Relaxed structures from a DFT study of the reaction Al(CH3)2Cl* → Al(CH3)Cl* + CH3* on Al-terminated θ-CuAl2(001) precovered with 6.8 CH3 per nm²

They can include metastable forms and reference structures, such as a clean host or a free molecule. Learned potentials proposed many of the starting structures, and made any amorphous part.

A slab (Al64C10Cu24H30), relaxed in rev-vdW-DF2 with the first 48 atoms held:
128
Lattice="12.0884 0 0 0 12.0884 0 0 0 25" pbc="T T F"
Al 3.979 0.957 6
Al 10.023 0.957 6
Al 0.957 2.065 6
Al 7.001 2.065 6
Al 5.088 3.979 6
Al 11.132 3.979 6
Al 2.065 5.088 6
Al 8.11 5.088 6
Al 3.979 7.001 6
Al 10.023 7.001 6
Al 0.957 8.11 6
Al 7.001 8.11 6
Al 5.088 10.023 6
Al 11.132 10.023 6
Al 2.065 11.132 6
Al 8.11 11.132 6
Cu 0 0 7.218
Cu 6.044 0 7.218
Cu 3.022 3.022 7.218
Cu 9.066 3.022 7.218
Cu 0 6.044 7.218
Cu 6.044 6.044 7.218
Cu 3.022 9.066 7.218
Cu 9.066 9.066 7.218
Al 2.065 0.957 8.435
Al 8.11 0.957 8.435
Al 5.088 2.065 8.435
Al 11.132 2.065 8.435
Al 0.957 3.979 8.435
Al 7.001 3.979 8.435
Al 3.979 5.088 8.435
Al 10.023 5.088 8.435
Al 2.065 7.001 8.435
Al 8.11 7.001 8.435
Al 5.088 8.11 8.435
Al 11.132 8.11 8.435
Al 0.957 10.023 8.435
Al 7.001 10.023 8.435
Al 3.979 11.132 8.435
Al 10.023 11.132 8.435
Cu 0 0 9.653
Cu 6.044 0 9.653
Cu 3.022 3.022 9.653
Cu 9.066 3.022 9.653
Cu 0 6.044 9.653
Cu 6.044 6.044 9.653
Cu 3.022 9.066 9.653
Cu 9.066 9.066 9.653
Al 9.986 0.888 10.733
Al 11.186 3.972 10.726
Al 0.981 2.043 10.83
Al 6.955 2.073 10.78
Al 5.048 3.968 10.812
Al 8.142 5.183 10.818
Al 3.942 6.981 10.76
Al 0.94 8.133 10.784
Al 2.022 5.063 10.851
Al 10.062 7.094 10.948
Al 5.122 9.979 10.854
Al 11.066 10.047 10.851
Al 8.057 11.07 10.854
Al 2.119 11.177 10.855
Al 4.02 1.004 10.99
Al 7.007 8.099 10.959
Cu 12.077 0.028 12.113
Cu 9.041 3.066 12.054
Cu 5.998 6.066 12.09
Cu 3.006 9.035 12.095
Cu 6.072 0.017 12.162
Cu 2.946 3.007 12.222
Cu 0.073 6.134 12.159
Cu 9.017 9.073 12.265
Al 11.166 2.298 12.934
Al 6.86 3.866 12.941
Al 0.739 9.849 12.918
Al 8.364 0.917 12.967
Al 10.055 5.121 12.973
Al 3.765 5.223 13
Al 4.003 11.1 13.116
Al 7.986 6.912 13.426
Al 4.691 7.757 13.407
Al 4.989 2.042 13.515
Al 1.535 1.406 13.573
Al 1.014 4.261 13.58
Al 1.842 7.287 13.616
Al 10.914 7.932 13.593
Al 7.478 10.558 13.602
Al 10.305 11.042 13.593
C 3.597 11.12 15.051
C 7.754 6.345 15.346
C 5.052 7.974 15.345
H 2.638 10.625 15.259
H 6.856 5.71 15.412
H 3.613 0.005 15.545
C 1.31 1.177 15.541
C 5.041 2.065 15.513
H 4.388 10.506 15.501
C 1.012 4.468 15.569
H 8.621 5.74 15.649
C 1.835 7.611 15.594
C 10.589 7.798 15.562
H 6.016 8.437 15.569
C 7.294 10.564 15.59
C 10.658 11.131 15.559
H 1.372 0.128 15.847
H 0.304 1.536 15.801
H 5.494 3.025 15.812
H 5.048 6.969 15.792
H 9.573 8.132 15.806
H 4.261 8.56 15.823
H 2.054 8.666 15.818
H 11.687 10.848 15.823
H 10.502 0.086 15.882
H 5.69 1.259 15.892
H 0.491 5.388 15.859
H 6.254 10.616 15.931
H 4.066 1.99 16.012
H 0.467 3.623 16.011
H 2.019 4.493 16.013
H 10.716 6.781 15.959
H 7.81 11.464 15.958
H 2.035 1.759 16.125
H 2.61 6.992 16.066
H 7.644 7.157 16.078
H 0.88 7.364 16.065
H 11.289 8.466 16.08
H 7.771 9.69 16.059
H 9.973 10.495 16.132
